Relaxed crystal structures

MnZr2N3 (C2/m), relaxed in r2SCAN:
{"group": "C2/m", "cell": {"a": 5.59, "b": 9.675, "c": 5.544, "beta": 109.57}, "sites": [["Mn", "4g", 0, 0.1659, 0], ["Zr", "2b", 0, 0.5, 0], ["Zr", "2c", 0, 0, 0.5], ["Zr", "4h", 0, 0.3298, 0.5], ["N", "4i", 0.2608, 0, 0.2599], ["N", "8j", 0.2493, 0.3368, 0.259]]}

MnZr2N3 (Immm), relaxed in r2SCAN:
{"group": "Immm", "cell": {"a": 3.118, "b": 3.587, "c": 11.881}, "sites": [["Mn", "2a", 0, 0, 0], ["Zr", "4i", 0, 0, 0.3518], ["N", "2d", 0.5, 0, 0.5], ["N", "4i", 0, 0, 0.169]]}
